Relaxed crystal structures

LaYTi2O6 (P21/m), relaxed in r2SCAN:
{"group": "P2_1/m", "cell": {"a": 5.683, "b": 7.761, "c": 5.458, "beta": 89.85}, "sites": [["La", "2e", 0.0649, 0.25, 0.9818], ["Y", "2e", 0.5673, 0.25, 0.5138], ["Ti", "2b", 0.5, 0, 0], ["Ti", "2c", 0, 0, 0.5], ["O", "2e", 0.4899, 0.25, 0.1097], ["O", "2e", 0.9606, 0.25, 0.409], ["O", "4f", 0.3108, 0.0527, 0.692], ["O", "4f", 0.7952, 0.046, 0.7946]]}

La2LuTiO6 (P21/c), relaxed in r2SCAN:
{"group": "P2_1/n", "cell": {"a": 5.733, "b": 5.819, "c": 8.121, "beta": 89.3}, "sites": [["La", "4e", 0.9879, 0.0539, 0.2469], ["Ti", "2c", 0, 0.5, 0], ["Lu", "2b", 0.5, 0, 0], ["O", "4e", 0.1026, 0.4729, 0.2403], ["O", "4e", 0.709, 0.3086, 0.0508], ["O", "4e", 0.1937, 0.2078, 0.9433]]}

La2HfTiO6 (P21/c), relaxed in r2SCAN:
{"group": "P2_1/n", "cell": {"a": 5.676, "b": 5.858, "c": 8.075, "beta": 88.91}, "sites": [["La", "4e", 0.9857, 0.0569, 0.2487], ["Ti", "2c", 0, 0.5, 0], ["Hf", "2b", 0.5, 0, 0], ["O", "4e", 0.0989, 0.4687, 0.2518], ["O", "4e", 0.694, 0.2915, 0.0502], ["O", "4e", 0.2024, 0.1996, 0.952]]}

La2ZrTiO6 (P21/c), relaxed in r2SCAN:
{"group": "P2_1/n", "cell": {"a": 5.683, "b": 5.866, "c": 8.09, "beta": 88.95}, "sites": [["La", "4e", 0.9861, 0.0574, 0.249], ["Ti", "2c", 0, 0.5, 0], ["Zr", "2b", 0.5, 0, 0], ["O", "4e", 0.0987, 0.4684, 0.2493], ["O", "4e", 0.6959, 0.294, 0.0498], ["O", "4e", 0.199, 0.2012, 0.9513]]}

La2YTiO6 (P21/c), relaxed in r2SCAN:
{"group": "P2_1/n", "cell": {"a": 5.762, "b": 5.874, "c": 8.185, "beta": 89.12}, "sites": [["La", "4e", 0.9863, 0.0555, 0.2468], ["Ti", "2c", 0, 0.5, 0], ["Y", "2b", 0.5, 0, 0], ["O", "4e", 0.1088, 0.4677, 0.2373], ["O", "4e", 0.7104, 0.3123, 0.0539], ["O", "4e", 0.1887, 0.2079, 0.94]]}

Na2LaTiO4 (P2/c), relaxed in r2SCAN:
{"group": "P2/c", "cell": {"a": 5.812, "b": 6.723, "c": 5.793, "beta": 108.37}, "sites": [["Ti", "2e", 0, 0.1198, 0.25], ["La", "2e", 0, 0.6367, 0.25], ["Na", "2f", 0.5, 0.3439, 0.25], ["Na", "2f", 0.5, 0.8851, 0.25], ["O", "4g", 0.7979, 0.1049, 0.4743], ["O", "4g", 0.7791, 0.6549, 0.5336]]}

La2ScTiO6 (P21/c), relaxed in r2SCAN:
{"group": "P2_1/n", "cell": {"a": 5.666, "b": 5.693, "c": 7.991, "beta": 89.55}, "sites": [["La", "4e", 0.991, 0.049, 0.2472], ["Ti", "2c", 0, 0.5, 0], ["Sc", "2b", 0.5, 0, 0], ["O", "4e", 0.0891, 0.4828, 0.2459], ["O", "4e", 0.7089, 0.2997, 0.0441], ["O", "4e", 0.2045, 0.2084, 0.9505]]}
